Relaxed point defects in VN3Be3 (P-6m2)

Each is one defect in a periodic cell, named by the atoms that it adds and removes. Nearby atoms may have rearranged, and its site needn't be the most stable one. Unless it was free, the lattice is the bulk crystal's, which may come from another functional.

One N vacancy (Be54N53V18, net moment 1 μB), relaxed in r2SCAN:
125
Lattice="-7.0168 -7.2921 0 1.4034 -7.2921 -7.395 1.4034 -7.2921 7.395" pbc="T T T"
N -4.213 -12.161 -6.076
N 0.018 -9.722 -6.076
Be -2.807 -12.965 -5.376
Be -5.628 -12.81 -5.377
Be -1.398 -10.541 -5.381
Be -0.138 -8.182 -5.369
Be -4.211 -17.026 -3.681
N -4.213 -15.396 -3.725
Be -2.803 -14.58 -3.683
N -5.617 -12.965 -3.724
N -2.806 -12.964 -3.698
N 0 -12.965 -3.696
Be -4.204 -12.153 -3.683
Be -1.401 -12.154 -3.702
N -4.21 -10.533 -3.7
N -1.403 -10.533 -3.699
N 1.405 -10.537 -3.697
Be -2.806 -9.722 -3.713
Be 0.005 -9.731 -3.678
N -2.807 -8.102 -3.699
N 0 -8.101 -3.725
Be -1.41 -7.283 -3.679
Be 1.404 -7.292 -3.724
Be -0.01 -4.856 -3.677
Be -2.8 -17.827 -2.016
Be -4.215 -15.392 -2.022
Be -1.4 -15.399 -2.017
Be -5.615 -12.97 -2.021
Be -2.804 -12.962 -2.016
Be -0.006 -12.966 -2.014
Be -4.207 -10.532 -2.019
Be -1.409 -10.535 -2.018
Be 1.403 -10.536 -2.016
Be -2.81 -8.106 -2.018
Be 0.003 -8.099 -2.021
Be -1.411 -5.668 -2.014
Be -0.005 -3.239 -2.011
N -4.21 -17.009 -1.329
N -1.407 -17.018 -1.317
N -2.812 -14.587 -1.33
N -0.013 -14.59 -1.342
N -4.211 -12.159 -1.332
N -1.407 -12.151 -1.32
N 1.402 -12.141 -1.333
N -5.601 -9.729 -1.333
N -2.805 -9.723 -1.318
N -0.002 -9.715 -1.333
N -4.208 -7.293 -1.325
N -1.402 -7.294 -1.331
N 1.403 -7.293 -1.333
N -2.809 -4.863 -1.315
N 0.002 -4.868 -1.33
V -4.212 -18.632 -0.011
V -1.403 -18.636 0.003
V -2.808 -16.203 -0.004
V 0.002 -16.203 -0.01
V -4.21 -13.776 -0.004
V -1.406 -13.771 -0.006
V 1.387 -13.723 -0.008
V -5.607 -11.353 -0.005
V -2.806 -11.344 -0.002
V -0.005 -11.333 -0.004
V -4.208 -8.915 -0.008
V -1.403 -8.911 -0.006
V 1.402 -8.91 -0.006
V -5.601 -6.475 0.012
V -2.805 -6.482 0
V 0 -6.484 -0.004
V -1.402 -4.056 -0.004
V 0.036 -1.66 -0.007
N -4.211 -17.013 1.311
N -1.402 -17.012 1.323
N -2.808 -14.585 1.313
N 0.009 -14.57 1.32
N -4.208 -12.159 1.313
N -1.407 -12.151 1.319
N 1.396 -12.136 1.322
N -5.604 -9.737 1.321
N -2.806 -9.722 1.316
N -0.002 -9.715 1.309
N -4.217 -7.29 1.319
N -1.402 -7.294 1.309
N 1.403 -7.294 1.319
N -2.805 -4.864 1.322
N 0.001 -4.868 1.313
Be -2.807 -17.814 2.016
Be -4.208 -15.397 2.016
Be -1.411 -15.385 2.014
Be -5.615 -12.962 2.016
Be -2.81 -12.965 2.016
Be 0 -12.961 2.017
Be -4.205 -10.547 2.018
Be -1.399 -10.529 2.016
Be 1.394 -10.517 2.023
Be -5.489 -8.19 2.018
Be -2.793 -8.101 2.018
Be -0.008 -8.106 2.021
Be -1.397 -5.678 2.019
Be 0.001 -3.247 2.018
Be -4.211 -17.013 3.726
N -4.213 -15.393 3.702
Be -2.809 -14.585 3.713
N -5.613 -12.968 3.702
N -2.808 -12.965 3.699
N -0.004 -12.96 3.7
Be -4.211 -12.157 3.715
Be -1.408 -12.151 3.691
N -4.209 -10.536 3.699
N -1.405 -10.533 3.695
N 1.402 -10.53 3.702
Be -2.807 -9.724 3.693
Be -0.003 -9.72 3.744
N -2.809 -8.104 3.695
N 0.002 -8.101 3.706
Be -1.403 -7.294 3.741
Be 1.402 -7.294 3.671
Be 0.001 -4.866 3.723
Be -4.223 -15.381 5.389
Be -5.609 -12.982 5.389
Be -2.804 -12.963 5.381
Be -1.405 -10.533 5.378
Be 0.013 -8.094 5.4
N -4.21 -12.153 6.071
N -0.012 -9.732 6.054
N 1.404 -7.292 6.13
